Relaxed structures: I4/mcm BaTe2(112) on I-42d CdSiAs2(110)

2 cells of BaTe2(112) on 3 of CdSiAs2(110), with [11-1] along [1-11]; the film is strained by +3.6% and −4.5% in the plane and +0.4% along its normal. The learned potential PET-MAD placed the film on the substrate, for up to three pairs of terminations. DFT then relaxed up to 6 Å on each side of the interface, with the rest of the substrate held and the rest of the film rigid, and the same atoms of each slab alone.

The interface (66 As, 28 Ba, 33 Cd, 33 Si and 56 Te atoms), relaxed in r2SCAN+rVV10:
216
Lattice="6.8707 0 0 1.4576 19.8885 0 0 0 60.48" pbc="T T F"
As 2.677 6.015 7.438
As 7.743 12.645 7.438
As 5.939 19.274 7.438
As 6.681 2.437 7.933
As 4.877 9.067 7.933
As 3.073 15.696 7.933
Cd 2.218 3.59 8.333
Cd 7.284 10.22 8.333
Cd 5.48 16.849 8.333
Si 6.366 0.138 8.39
Si 4.561 6.768 8.39
Si 2.757 13.397 8.39
As 6.077 5.722 9.82
As 4.272 12.351 9.82
As 2.468 18.981 9.82
Cd 1.731 6.607 9.908
Cd 6.798 13.236 9.908
Cd 4.993 19.866 9.908
Si 5.933 3.349 9.977
Si 4.129 9.979 9.977
Si 2.325 16.608 9.977
As 3.702 2.596 10.237
As 1.897 9.225 10.237
As 6.964 15.855 10.237
As 0.249 2.643 11.926
As 5.315 9.272 11.926
As 3.511 15.902 11.926
Cd 0.019 0.017 12.113
Si 2.505 3.314 12.123
Cd 5.085 6.646 12.113
Si 7.571 9.943 12.123
Cd 3.28 13.276 12.113
Si 5.767 16.573 12.123
As 2.62 5.673 12.254
As 7.686 12.302 12.254
As 5.882 18.932 12.254
As 3.515 2.352 14.019
As 1.711 8.982 14.019
As 6.777 15.611 14.019
Si 3.435 0 14.187
Cd 5.968 3.315 14.187
Si 1.631 6.63 14.187
Cd 4.164 9.944 14.187
Si 6.697 13.259 14.187
Cd 2.36 16.574 14.187
As 6.253 5.935 14.356
As 4.449 12.564 14.356
As 2.644 19.194 14.356
As 2.818 5.935 16.105
As 1.013 12.564 16.105
As 6.08 19.194 16.105
Si 0 0 16.273
Cd 2.533 3.315 16.273
Si 5.066 6.63 16.273
Cd 0.729 9.944 16.273
Si 3.262 13.259 16.273
Cd 5.795 16.574 16.273
As 6.95 2.352 16.442
As 5.146 8.982 16.442
As 3.342 15.611 16.442
As 6.048 5.667 18.191
As 4.244 12.296 18.191
As 2.44 18.926 18.191
Cd 3.435 0 18.359
Si 5.968 3.315 18.359
Cd 1.631 6.63 18.359
Si 4.164 9.944 18.359
Cd 6.697 13.259 18.359
Si 2.36 16.574 18.359
As 3.72 2.62 18.528
As 1.916 9.249 18.528
As 6.982 15.879 18.528
As 0.285 2.62 20.276
As 5.351 9.249 20.276
As 3.546 15.879 20.276
Cd 0 0 20.445
Si 2.533 3.315 20.445
Cd 5.066 6.63 20.445
Si 0.729 9.944 20.445
Cd 3.262 13.259 20.445
Si 5.795 16.574 20.445
As 2.613 5.667 20.614
As 7.679 12.296 20.614
As 5.875 18.926 20.614
As 3.515 2.352 22.362
As 1.711 8.982 22.362
As 6.777 15.611 22.362
Si 3.435 0 22.531
Cd 5.968 3.315 22.531
Si 1.631 6.63 22.531
Cd 4.164 9.944 22.531
Si 6.697 13.259 22.531
Cd 2.36 16.574 22.531
As 6.253 5.935 22.7
As 4.449 12.564 22.7
As 2.644 19.194 22.7
As 2.813 5.927 24.426
As 1.001 12.526 24.414
As 6.077 19.142 24.408
Cd 2.476 3.337 24.55
Si 5.069 6.595 24.64
Cd 7.525 9.9 24.627
Si 3.235 13.266 24.591
Si 8.316 19.851 24.624
Cd 5.813 16.513 24.661
As 6.928 2.318 24.803
As 5.058 8.953 24.822
As 3.329 15.612 24.797
As 4.17 12.249 26.487
As 6.056 5.615 26.561
Cd 6.657 13.188 26.64
As 2.404 18.916 26.563
Cd 4.894 19.824 26.627
Si 5.913 3.247 26.708
Cd 1.644 6.56 26.677
Si 4.014 9.898 26.728
Si 2.345 16.552 26.73
As 3.641 2.582 26.765
As 1.753 9.202 26.948
As 6.975 15.815 26.924
As 0.269 2.503 28.658
Si 2.858 3.619 28.724
As 5.046 9.36 28.75
Cd 3.433 13.359 28.737
As 3.464 16.021 28.725
Si 5.731 16.798 28.683
Cd 5.027 6.668 28.784
Si 7.305 10.008 28.763
Cd 8.027 19.701 28.797
As 7.699 12.314 28.894
As 2.516 5.855 28.997
As 5.525 19.047 28.993
Te 4.95 2.951 30.312
Te 5.723 12.944 30.505
Te 6.935 16.038 30.999
Te 0.774 9.21 31.303
Te 6.537 6.584 31.42
Te 8.17 18.572 31.703
Ba 3.299 0.225 31.948
Ba 3.547 15.356 31.873
Ba 3.096 5.295 32.023
Ba 4.201 10.165 31.983
Te 0.891 2.663 32.564
Te 1.84 12.561 32.718
Te 3.707 17.751 34.323
Te 2.965 7.784 34.378
Ba 0.423 5.152 35.124
Ba 0.133 0.412 35.167
Ba 0.998 10.423 35.234
Te 4.656 14.154 35.17
Ba 1.209 15.113 35.205
Te 3.67 1.385 35.3
Te 3.842 4.156 35.265
Te 4.549 11.377 35.311
Te 5.161 7.779 36.121
Te 5.89 17.723 36.121
Te 6.577 2.853 37.656
Te 7.305 12.797 37.656
Ba 4.045 0.335 38.577
Ba 4.343 5.325 38.575
Te 0.982 6.428 38.583
Te 1.264 9.177 38.568
Ba 4.774 10.28 38.577
Ba 5.072 15.269 38.575
Te 1.711 16.372 38.583
Te 1.993 19.121 38.568
Te 1.808 2.807 39.495
Te 2.537 12.751 39.495
Te 3.953 7.825 41.03
Te 4.682 17.769 41.03
Ba 0.991 0.353 41.948
Te 4.782 4.205 41.941
Ba 1.72 10.297 41.948
Te 5.511 14.149 41.941
Te 4.5 1.456 41.956
Ba 1.421 5.308 41.951
Te 5.229 11.4 41.956
Ba 2.15 15.252 41.951
Te 6.055 7.779 42.868
Te 6.784 17.723 42.868
Te 0.601 2.853 44.403
Te 1.329 12.797 44.403
Ba 4.939 0.335 45.324
Ba 5.238 5.325 45.322
Te 1.876 6.428 45.33
Te 2.159 9.177 45.315
Ba 5.668 10.28 45.324
Ba 5.966 15.269 45.322
Te 2.605 16.372 45.33
Te 2.887 19.121 45.315
Te 2.703 2.807 46.242
Te 3.431 12.751 46.242
Te 4.847 7.825 47.776
Te 5.576 17.769 47.776
Ba 1.903 0.372 48.749
Te 5.394 1.435 48.691
Te 5.697 4.196 48.7
Ba 2.317 5.345 48.663
Ba 2.632 10.316 48.749
Te 6.123 11.379 48.691
Te 6.426 14.14 48.7
Ba 3.045 15.289 48.663
Te 6.931 7.732 49.668
Te 7.66 17.676 49.668
Te 1.49 3.039 51.216
Te 2.219 12.983 51.216
Ba 5.862 0.446 51.971
Ba 5.824 5.401 51.974
Te 2.497 6.617 52.021
Ba 6.591 10.391 51.971
Ba 6.552 15.345 51.974
Te 3.226 16.561 52.021
Te 3.153 9.332 52.203
Te 3.882 19.277 52.203
Te 3.618 2.868 53.003
Te 4.347 12.812 53.003

The strained slab of I4/mcm BaTe2(112) alone (28 Ba and 56 Te atoms), relaxed in r2SCAN+rVV10:
84
Lattice="6.8707 0 0 1.4576 19.8885 0 0 0 35.84" pbc="T T F"
Te 5.385 2.66 6.942
Te 6.102 12.613 6.944
Te 6.489 6.097 7.6
Te 7.203 16.044 7.595
Ba 3.284 0.022 7.875
Ba 3.085 5.092 7.87
Te 7.336 8.769 7.871
Ba 4.001 9.973 7.876
Ba 3.798 15.042 7.869
Te 8.074 18.708 7.872
Te 0.719 2.421 8.639
Te 1.437 12.371 8.64
Te 2.808 7.725 10.192
Te 3.534 17.671 10.192
Te 3.326 1.304 11.14
Ba 7.11 5.113 11.07
Te 4.053 11.25 11.141
Ba 7.833 15.059 11.069
Ba 6.706 0.161 11.187
Te 3.647 4.075 11.16
Ba 7.433 10.104 11.186
Te 4.371 14.021 11.158
Te 4.92 7.613 12.074
Te 5.649 17.557 12.074
Te 6.336 2.686 13.609
Te 7.065 12.631 13.609
Ba 3.804 0.169 14.53
Ba 4.102 5.159 14.527
Te 0.741 6.261 14.535
Te 1.024 9.011 14.52
Ba 4.533 10.113 14.53
Ba 4.831 15.103 14.527
Te 1.47 16.206 14.535
Te 1.752 18.955 14.52
Te 1.567 2.64 15.447
Te 2.296 12.585 15.447
Te 3.712 7.659 16.982
Te 4.441 17.603 16.982
Ba 0.75 0.186 17.901
Te 4.259 1.289 17.909
Te 4.542 4.039 17.894
Ba 1.18 5.141 17.904
Ba 1.479 10.131 17.901
Te 4.988 11.234 17.909
Te 5.27 13.983 17.894
Ba 1.909 15.085 17.904
Te 5.814 7.613 18.821
Te 6.543 17.557 18.821
Te 0.36 2.686 20.356
Te 1.089 12.631 20.356
Ba 4.698 0.169 21.277
Ba 4.997 5.159 21.274
Te 1.636 6.261 21.282
Te 1.918 9.011 21.267
Ba 5.427 10.113 21.277
Ba 5.726 15.103 21.274
Te 2.364 16.206 21.282
Te 2.647 18.955 21.267
Te 2.462 2.64 22.195
Te 3.191 12.585 22.195
Te 4.607 7.659 23.729
Te 5.335 17.603 23.729
Te 5.153 1.269 24.643
Ba 2.076 5.179 24.616
Te 5.882 11.213 24.643
Ba 2.805 15.123 24.616
Ba 1.662 0.206 24.702
Te 5.457 4.029 24.653
Ba 2.391 10.15 24.702
Te 6.186 13.973 24.653
Te 6.691 7.566 25.62
Te 7.42 17.51 25.62
Te 1.249 2.872 27.169
Te 1.978 12.817 27.169
Ba 5.621 0.28 27.923
Ba 5.583 5.234 27.927
Ba 6.35 10.224 27.923
Ba 6.312 15.178 27.927
Te 2.256 6.45 27.974
Te 2.985 16.395 27.974
Te 2.913 9.166 28.155
Te 3.641 19.11 28.155
Te 3.377 2.701 28.956
Te 4.106 12.646 28.956
